Relaxed surfaces of ZnPdO3 (R-3)

Miller indices refer to the conventional cell with roughly a = 5.2 Å, c = 13.9 Å. A slab's termination, or an adsorbate's site, needn't be the most stable one. Unless it was free, the lattice is the bulk crystal's, which may come from another functional.

A (0001) slab (18 O, 6 Pd and 6 Zn atoms), relaxed in r2SCAN+rVV10:
30
Lattice="5.1424 0 0 -2.5712 4.4535 0 0 0 27.0859" pbc="T T F"
Zn 0 0 7.748
O 1.874 0.038 7.813
O 4.173 1.604 7.813
O 1.667 2.811 7.813
Pd 0 2.969 8.875
Pd 2.571 1.484 8.985
O 0.853 1.606 10.054
O -1.608 2.912 10.054
O 0.754 4.39 10.054
Zn 0 0 10.836
Zn 0 2.969 11.695
O 1.568 0.058 12.42
O 4.309 1.329 12.42
O 1.837 3.067 12.42
Pd 2.571 1.484 13.43
Pd 0 0 13.656
O 3.405 0.156 14.666
O 1.004 1.427 14.666
O 3.305 2.871 14.666
Zn 0 2.969 15.391
Zn 2.571 1.484 16.25
O -0.754 1.548 17.032
O 1.608 3.026 17.032
O -0.853 4.332 17.032
Pd 0 0 18.101
Pd 0 2.969 18.211
O 0.697 1.447 19.273
Zn 2.571 1.484 19.338
O -1.667 3.127 19.273
O 0.97 4.334 19.273
